Relaxed point defects in Hf6N5 (C2/m)

Each is one defect in a periodic cell, named by the atoms that it adds and removes. Nearby atoms may have rearranged, and its site needn't be the most stable one. Unless it was free, the lattice is the bulk crystal's, which may come from another functional.

One N vacancy (Hf36N29), relaxed in r2SCAN:
65
Lattice="-3.0119 6.8407 -6.0264 -6.0238 0 -12.0527 -10.0879 0 0.0012" pbc="T T T"
Hf -15.113 4.576 -15.073
Hf -7.056 2.291 -14.054
Hf -12.11 4.552 -14.065
N -12.069 2.274 -14.043
N -7.016 4.551 -14.033
Hf -9.033 4.578 -13.076
Hf -14.082 2.27 -13.039
N -9.032 2.285 -13.026
N -14.086 4.562 -13.031
N -16.111 2.293 -12.055
Hf -11.075 2.285 -12.051
Hf -6.028 4.547 -12.059
N -11.066 4.565 -12.045
Hf -13.069 0 -11.068
N -8.053 0 -11.075
N -13.08 2.293 -11.082
Hf -13.104 4.557 -11.052
N -8.063 4.557 -11.085
Hf -8.042 2.268 -11.045
N -10.071 2.28 -10.065
N -5.026 4.569 -10.059
Hf -10.008 0 -10.042
Hf -15.06 2.292 -10.047
Hf -10.018 4.551 -10.043
Hf -7.067 0 -9.023
Hf -12.101 2.264 -9.047
Hf -7.039 4.545 -9.037
N -9.073 0 -8.006
Hf -4.057 0 -8.022
Hf -9.098 2.289 -8.038
N -4.004 2.29 -8.007
N -9.057 4.567 -8.017
Hf -4.044 4.55 -8.028
Hf -6.021 2.263 -7.05
Hf -11.064 0 -7.029
N -6.039 0 -6.978
N -11.074 2.279 -7.005
Hf -11.07 4.571 -7.013
N -6.02 4.556 -7
Hf -8.052 0 -6.033
N -3.014 0 -6.02
N -8.054 2.275 -6.018
Hf -3.016 2.294 -6.033
N -13.099 4.547 -6.029
Hf -8.063 4.556 -6.024
N -5.052 2.283 -5.058
N -10.068 4.548 -5.056
N -10.084 0 -5.047
Hf -5.049 0 -5.026
Hf -10.092 2.284 -5.026
Hf -5.03 4.573 -5.018
Hf -12.056 0 -4.011
N -7.058 0 -4.039
Hf -7.007 2.289 -4.017
N -2.014 2.272 -4.032
Hf -12.048 4.549 -4.021
N -7.059 4.561 -4.039
Hf -9.071 0 -3.008
Hf -4.027 2.296 -3.01
Hf -6.097 0 -2.006
N -1.009 0 -1.997
N -8.049 0 -0.996
Hf -3.005 0 -0.982
Hf -10.099 0 -0.031
N -5.039 0 -0.009
